Relaxed structures from a DFT study of CH2CHC adsorbed on Si-terminated IrSi(011) (axes b < a < c)

They can include metastable forms and reference structures, such as a clean host or a free molecule. Learned potentials proposed many of the starting structures, and made any amorphous part.

A slab (C3H3Ir48Si48), relaxed in rev-vdW-DF2 with the first 48 atoms held:
102
Lattice="13.176 0 0 -5.5698 11.9409 0 0 0 22.5" pbc="T T F"
Si 6.923 2.416 6
Si -0.296 2.818 6
Si 2.237 5.401 6
Si 8.194 5.803 6
Si -2.449 8.386 6
Si 3.507 8.788 6
Si 6.04 11.371 6
Si -1.179 11.774 6
Ir 0.398 0.6 6.788
Ir 4.62 2.107 6.788
Ir 8.888 3.585 6.788
Ir -0.066 5.092 6.788
Ir 4.201 6.571 6.788
Ir 8.423 8.078 6.788
Ir -0.485 9.556 6.788
Ir 3.737 11.063 6.788
Ir 6.696 0.194 7.05
Ir 10.963 1.672 7.05
Ir 2.009 3.179 7.05
Ir 6.277 4.657 7.05
Ir -2.677 6.164 7.05
Ir 1.59 7.643 7.05
Ir 5.812 9.15 7.05
Ir -3.096 10.628 7.05
Si 2.703 0.961 7.837
Si 8.66 1.364 7.837
Si 11.193 3.947 7.837
Si 3.973 4.349 7.837
Si 6.506 6.932 7.837
Si -0.713 7.334 7.837
Si 1.82 9.917 7.837
Si 7.777 10.319 7.837
Si 12.434 0.724 8.916
Si 5.215 1.126 8.916
Si 7.747 3.709 8.916
Si 0.528 4.111 8.916
Si 3.061 6.694 8.916
Si 9.018 7.096 8.916
Si -1.625 9.68 8.916
Si 4.331 10.082 8.916
Ir 10.131 0.415 9.704
Ir 1.222 1.894 9.704
Ir 5.444 3.401 9.704
Ir 9.712 4.879 9.704
Ir 0.758 6.386 9.704
Ir 5.025 7.864 9.704
Ir -3.929 9.371 9.704
Ir 0.339 10.849 9.704
Ir 7.528 1.511 9.915
Ir -1.381 2.979 9.919
Ir 2.836 4.489 9.906
Ir -1.844 7.479 9.914
Ir 2.436 8.96 9.921
Ir 6.638 10.464 9.915
Ir -2.262 11.926 9.909
Ir 7.113 5.96 9.958
Si 3.515 2.276 10.726
Si 4.832 5.623 10.724
Si 7.31 8.26 10.745
Si 9.473 2.668 10.776
Si -1.174 5.265 10.751
Si 0.143 8.624 10.75
Si 2.626 11.241 10.753
Si -4.551 11.608 10.754
Si 0.104 2.156 11.881
Si 6.095 2.522 11.859
Si 8.654 5.147 11.883
Si 1.491 5.512 11.875
Si 3.953 8.118 11.894
Si -3.213 8.499 11.886
Si -0.762 11.11 11.876
Si 5.267 11.477 11.893
Ir 2.178 3.282 12.549
Ir 6.864 0.33 12.583
Ir 10.951 1.908 12.554
Ir -2.484 6.297 12.609
Ir 1.654 7.842 12.598
Ir 5.974 9.258 12.625
Ir -3.073 10.828 12.613
Ir 4.196 1.351 12.754
Ir -0.448 4.36 12.808
Ir 6.391 4.741 12.762
Ir 3.745 5.828 12.767
Ir 8.015 7.323 12.78
Ir -0.967 8.88 12.818
Ir 3.327 10.325 12.817
Ir 7.492 11.87 12.808
Ir 8.458 2.969 13.152
Si 9.095 0.666 13.435
Si 1.872 1.091 13.422
Si -0.223 6.644 13.419
Si 5.69 7.009 13.429
Si 8.229 9.608 13.41
Si 1.003 10.041 13.421
Si 10.449 4.109 13.489
Si 4.332 3.608 13.694
C 6.939 3.551 14.328
C 6.233 3.14 15.394
C 4.803 3.59 15.547
H 4.698 4.606 15.967
H 6.64 2.379 16.07
H 4.209 2.894 16.157

A slab (C3H3Ir48Si48), relaxed in rev-vdW-DF2 with the first 48 atoms held:
102
Lattice="13.176 0 0 -5.5698 11.9409 0 0 0 22.5" pbc="T T F"
Si 6.923 2.416 6
Si -0.296 2.818 6
Si 2.237 5.401 6
Si 8.194 5.803 6
Si -2.449 8.386 6
Si 3.507 8.788 6
Si 6.04 11.371 6
Si -1.179 11.774 6
Ir 0.398 0.6 6.788
Ir 4.62 2.107 6.788
Ir 8.888 3.585 6.788
Ir -0.066 5.092 6.788
Ir 4.201 6.571 6.788
Ir 8.423 8.078 6.788
Ir -0.485 9.556 6.788
Ir 3.737 11.063 6.788
Ir 6.696 0.194 7.05
Ir 10.963 1.672 7.05
Ir 2.009 3.179 7.05
Ir 6.277 4.657 7.05
Ir -2.677 6.164 7.05
Ir 1.59 7.643 7.05
Ir 5.812 9.15 7.05
Ir -3.096 10.628 7.05
Si 2.703 0.961 7.837
Si 8.66 1.364 7.837
Si 11.193 3.947 7.837
Si 3.973 4.349 7.837
Si 6.506 6.932 7.837
Si -0.713 7.334 7.837
Si 1.82 9.917 7.837
Si 7.777 10.319 7.837
Si 12.434 0.724 8.916
Si 5.215 1.126 8.916
Si 7.747 3.709 8.916
Si 0.528 4.111 8.916
Si 3.061 6.694 8.916
Si 9.018 7.096 8.916
Si -1.625 9.68 8.916
Si 4.331 10.082 8.916
Ir 10.131 0.415 9.704
Ir 1.222 1.894 9.704
Ir 5.444 3.401 9.704
Ir 9.712 4.879 9.704
Ir 0.758 6.386 9.704
Ir 5.025 7.864 9.704
Ir -3.929 9.371 9.704
Ir 0.339 10.849 9.704
Ir 7.521 1.514 9.876
Ir -1.379 2.976 9.92
Ir 2.833 4.496 9.905
Ir 7.103 5.952 9.919
Ir 6.637 10.456 9.901
Ir -2.261 11.922 9.916
Ir -1.823 7.516 9.955
Ir 2.428 8.935 9.957
Si 3.507 2.272 10.709
Si 9.493 2.644 10.734
Si -1.179 5.269 10.682
Si 4.802 5.631 10.748
Si 7.313 8.239 10.716
Si 2.628 11.244 10.669
Si -4.55 11.585 10.739
Si 0.167 8.618 10.784
Si 0.078 2.033 11.854
Si 6.082 2.495 11.861
Si 8.507 5.056 11.872
Si 1.367 5.499 11.914
Si 3.854 8.052 11.87
Si -3.282 8.422 11.876
Si -0.793 10.994 11.926
Si 5.248 11.425 11.873
Ir 6.824 0.281 12.436
Ir 2.113 3.232 12.523
Ir -2.61 6.161 12.485
Ir 5.924 9.194 12.536
Ir 10.931 1.799 12.569
Ir 6.223 4.806 12.612
Ir -3.106 10.747 12.602
Ir -0.554 4.198 12.689
Ir 1.543 7.843 12.681
Ir 3.29 10.261 12.688
Ir 4.161 1.291 12.75
Ir 8.312 2.827 12.782
Ir 3.617 5.836 12.799
Ir 7.947 7.269 12.767
Ir -1.074 8.732 12.847
Ir 7.471 11.782 12.8
Si 9.048 0.578 13.383
Si 1.846 1.018 13.401
Si 4.347 3.574 13.401
Si 10.278 3.984 13.405
Si 5.609 6.999 13.418
Si 8.178 9.537 13.414
Si 1.068 10.13 13.547
Si -0.549 6.286 13.608
C 0.253 7.692 14.336
C -0.326 8.75 15.083
C 0.479 9.986 15.331
H -0.135 10.846 15.632
H -1.197 8.536 15.715
H 1.293 9.833 16.059

A slab (C3H3Ir48Si48), relaxed in rev-vdW-DF2 with the first 48 atoms held:
102
Lattice="13.176 0 0 -5.5698 11.9409 0 0 0 22.5" pbc="T T F"
Si 6.923 2.416 6
Si -0.296 2.818 6
Si 2.237 5.401 6
Si 8.194 5.803 6
Si -2.449 8.386 6
Si 3.507 8.788 6
Si 6.04 11.371 6
Si -1.179 11.774 6
Ir 0.398 0.6 6.788
Ir 4.62 2.107 6.788
Ir 8.888 3.585 6.788
Ir -0.066 5.092 6.788
Ir 4.201 6.571 6.788
Ir 8.423 8.078 6.788
Ir -0.485 9.556 6.788
Ir 3.737 11.063 6.788
Ir 6.696 0.194 7.05
Ir 10.963 1.672 7.05
Ir 2.009 3.179 7.05
Ir 6.277 4.657 7.05
Ir -2.677 6.164 7.05
Ir 1.59 7.643 7.05
Ir 5.812 9.15 7.05
Ir -3.096 10.628 7.05
Si 2.703 0.961 7.837
Si 8.66 1.364 7.837
Si 11.193 3.947 7.837
Si 3.973 4.349 7.837
Si 6.506 6.932 7.837
Si -0.713 7.334 7.837
Si 1.82 9.917 7.837
Si 7.777 10.319 7.837
Si 12.434 0.724 8.916
Si 5.215 1.126 8.916
Si 7.747 3.709 8.916
Si 0.528 4.111 8.916
Si 3.061 6.694 8.916
Si 9.018 7.096 8.916
Si -1.625 9.68 8.916
Si 4.331 10.082 8.916
Ir 10.131 0.415 9.704
Ir 1.222 1.894 9.704
Ir 5.444 3.401 9.704
Ir 9.712 4.879 9.704
Ir 0.758 6.386 9.704
Ir 5.025 7.864 9.704
Ir -3.929 9.371 9.704
Ir 0.339 10.849 9.704
Ir 7.522 1.499 9.915
Ir -1.375 2.974 9.905
Ir 2.84 4.488 9.917
Ir 7.112 5.953 9.899
Ir -1.854 7.473 9.91
Ir 2.43 8.945 9.905
Ir 6.635 10.454 9.946
Ir -2.253 11.931 9.889
Si 3.513 2.266 10.745
Si 9.504 2.651 10.729
Si -1.181 5.254 10.74
Si 4.825 5.636 10.727
Si 7.309 8.245 10.741
Si 0.129 8.623 10.724
Si 2.629 11.219 10.746
Si -4.532 11.601 10.698
Si 0.108 2.136 11.88
Si 6.129 2.468 11.883
Si 8.589 5.11 11.876
Si 1.424 5.45 11.869
Si 3.954 8.079 11.899
Si -3.288 8.463 11.923
Si -0.765 11.088 11.873
Si 5.241 11.407 11.867
Ir 1.606 7.804 12.545
Ir -3.079 10.801 12.52
Ir 6.853 0.264 12.601
Ir 10.972 1.827 12.553
Ir 2.155 3.243 12.593
Ir 6.271 4.812 12.558
Ir -2.525 6.244 12.579
Ir 7.987 7.282 12.726
Ir 5.988 9.211 12.652
Ir 7.478 11.803 12.703
Ir 4.194 1.324 12.801
Ir 8.373 2.864 12.789
Ir -0.496 4.316 12.807
Ir 3.648 5.828 12.755
Ir -1.011 8.837 12.779
Ir 3.315 10.273 12.804
Si 9.103 0.621 13.406
Si 1.838 1.01 13.401
Si 4.41 3.605 13.418
Si 10.345 4.024 13.399
Si -0.275 6.609 13.402
Si 0.968 9.985 13.408
Si 5.584 6.896 13.59
Si 8.247 9.631 13.613
C 6.014 8.315 14.604
C 7.924 9.627 15.505
C 6.835 8.609 15.637
H 7.61 10.655 15.765
H 8.797 9.377 16.127
H 6.796 7.986 16.539

A slab (C3H3Ir48Si48), relaxed in rev-vdW-DF2 with the first 48 atoms held:
102
Lattice="13.176 0 0 -5.5698 11.9409 0 0 0 22.5" pbc="T T F"
Si 6.923 2.416 6
Si -0.296 2.818 6
Si 2.237 5.401 6
Si 8.194 5.803 6
Si -2.449 8.386 6
Si 3.507 8.788 6
Si 6.04 11.371 6
Si -1.179 11.774 6
Ir 0.398 0.6 6.788
Ir 4.62 2.107 6.788
Ir 8.888 3.585 6.788
Ir -0.066 5.092 6.788
Ir 4.201 6.571 6.788
Ir 8.423 8.078 6.788
Ir -0.485 9.556 6.788
Ir 3.737 11.063 6.788
Ir 6.696 0.194 7.05
Ir 10.963 1.672 7.05
Ir 2.009 3.179 7.05
Ir 6.277 4.657 7.05
Ir -2.677 6.164 7.05
Ir 1.59 7.643 7.05
Ir 5.812 9.15 7.05
Ir -3.096 10.628 7.05
Si 2.703 0.961 7.837
Si 8.66 1.364 7.837
Si 11.193 3.947 7.837
Si 3.973 4.349 7.837
Si 6.506 6.932 7.837
Si -0.713 7.334 7.837
Si 1.82 9.917 7.837
Si 7.777 10.319 7.837
Si 12.434 0.724 8.916
Si 5.215 1.126 8.916
Si 7.747 3.709 8.916
Si 0.528 4.111 8.916
Si 3.061 6.694 8.916
Si 9.018 7.096 8.916
Si -1.625 9.68 8.916
Si 4.331 10.082 8.916
Ir 10.131 0.415 9.704
Ir 1.222 1.894 9.704
Ir 5.444 3.401 9.704
Ir 9.712 4.879 9.704
Ir 0.758 6.386 9.704
Ir 5.025 7.864 9.704
Ir -3.929 9.371 9.704
Ir 0.339 10.849 9.704
Ir -1.368 2.979 9.911
Ir 2.83 4.479 9.902
Ir -1.851 7.473 9.896
Ir 2.428 8.948 9.915
Ir 6.634 10.457 9.915
Ir -2.259 11.928 9.914
Ir 7.55 1.533 9.954
Ir 7.099 5.948 9.969
Si 3.505 2.272 10.726
Si 9.53 2.676 10.712
Si -1.175 5.265 10.734
Si 4.794 5.64 10.715
Si 7.307 8.255 10.733
Si 0.135 8.613 10.738
Si 2.629 11.227 10.744
Si -4.554 11.602 10.734
Si 0.071 2.103 11.876
Si 6.083 2.496 11.853
Si 8.637 5.092 11.873
Si 1.467 5.466 11.885
Si 3.915 8.091 11.883
Si -3.233 8.442 11.876
Si -0.785 11.062 11.883
Si 5.232 11.438 11.888
Ir 10.903 1.851 12.532
Ir 6.832 0.265 12.574
Ir 2.14 3.242 12.561
Ir -2.511 6.233 12.551
Ir 1.613 7.785 12.585
Ir 5.961 9.229 12.602
Ir -3.098 10.775 12.582
Ir 4.169 1.312 12.774
Ir 8.294 2.863 12.836
Ir -0.504 4.28 12.76
Ir 3.736 5.825 12.797
Ir 7.991 7.27 12.751
Ir -0.997 8.821 12.797
Ir 3.308 10.279 12.799
Ir 7.469 11.814 12.782
Ir 6.321 4.739 12.964
Si 1.836 1.029 13.405
Si -0.282 6.566 13.411
Si 5.659 7.042 13.442
Si 8.211 9.557 13.409
Si 0.972 9.988 13.404
Si 9.081 0.622 13.453
Si 4.342 3.563 13.48
Si 10.42 4.016 13.645
C 7.711 4.168 14.279
C 8.417 4.564 15.35
C 9.857 4.142 15.475
H 9.974 3.144 15.939
H 10.446 4.864 16.061
H 7.981 5.257 16.079

A slab (C3H3Ir48Si48), relaxed in rev-vdW-DF2 with the first 48 atoms held:
102
Lattice="13.176 0 0 -5.5698 11.9409 0 0 0 22.5" pbc="T T F"
Si 6.923 2.416 6
Si -0.296 2.818 6
Si 2.237 5.401 6
Si 8.194 5.803 6
Si -2.449 8.386 6
Si 3.507 8.788 6
Si 6.04 11.371 6
Si -1.179 11.774 6
Ir 0.398 0.6 6.788
Ir 4.62 2.107 6.788
Ir 8.888 3.585 6.788
Ir -0.066 5.092 6.788
Ir 4.201 6.571 6.788
Ir 8.423 8.078 6.788
Ir -0.485 9.556 6.788
Ir 3.737 11.063 6.788
Ir 6.696 0.194 7.05
Ir 10.963 1.672 7.05
Ir 2.009 3.179 7.05
Ir 6.277 4.657 7.05
Ir -2.677 6.164 7.05
Ir 1.59 7.643 7.05
Ir 5.812 9.15 7.05
Ir -3.096 10.628 7.05
Si 2.703 0.961 7.837
Si 8.66 1.364 7.837
Si 11.193 3.947 7.837
Si 3.973 4.349 7.837
Si 6.506 6.932 7.837
Si -0.713 7.334 7.837
Si 1.82 9.917 7.837
Si 7.777 10.319 7.837
Si 12.434 0.724 8.916
Si 5.215 1.126 8.916
Si 7.747 3.709 8.916
Si 0.528 4.111 8.916
Si 3.061 6.694 8.916
Si 9.018 7.096 8.916
Si -1.625 9.68 8.916
Si 4.331 10.082 8.916
Ir 10.131 0.415 9.704
Ir 1.222 1.894 9.704
Ir 5.444 3.401 9.704
Ir 9.712 4.879 9.704
Ir 0.758 6.386 9.704
Ir 5.025 7.864 9.704
Ir -3.929 9.371 9.704
Ir 0.339 10.849 9.704
Ir 7.524 1.504 9.902
Ir -1.374 2.973 9.913
Ir 2.839 4.498 9.902
Ir 7.109 5.953 9.908
Ir -1.848 7.481 9.909
Ir 2.424 8.944 9.916
Ir 6.645 10.467 9.904
Ir -2.266 11.924 9.947
Si 3.494 2.291 10.704
Si 9.511 2.638 10.746
Si -1.172 5.257 10.731
Si 4.818 5.638 10.748
Si 7.309 8.254 10.707
Si 2.636 11.227 10.726
Si 0.126 8.621 10.751
Si -4.547 11.597 10.789
Si 0.124 2.104 11.897
Si 6.15 2.505 11.872
Si 8.594 5.076 11.864
Si 1.442 5.513 11.873
Si 3.898 8.108 11.884
Si -3.284 8.492 11.908
Si -0.822 11.068 11.874
Si 5.274 11.447 11.885
Ir 6.828 0.275 12.542
Ir 10.983 1.845 12.602
Ir 2.168 3.326 12.559
Ir 6.282 4.819 12.601
Ir -2.535 6.25 12.556
Ir 1.588 7.832 12.607
Ir 5.976 9.222 12.551
Ir 4.178 1.321 12.72
Ir 7.973 7.243 12.703
Ir -3.144 10.798 12.73
Ir 8.375 2.868 12.813
Ir -0.488 4.324 12.788
Ir 3.684 5.879 12.803
Ir -1.034 8.852 12.813
Ir 3.307 10.302 12.787
Ir 7.485 11.81 12.827
Si 9.092 0.631 13.402
Si 4.411 3.608 13.399
Si 10.358 4.041 13.411
Si -0.291 6.608 13.409
Si 5.658 7.031 13.417
Si 0.959 10.02 13.409
Si 1.918 1.246 13.548
Si 8.168 9.424 13.628
C -4.038 11.701 14.463
C 8.454 9.588 15.509
C -4.596 11.067 15.545
H -3.785 9.068 15.773
H 7.635 9.193 16.127
H -4.979 11.656 16.386
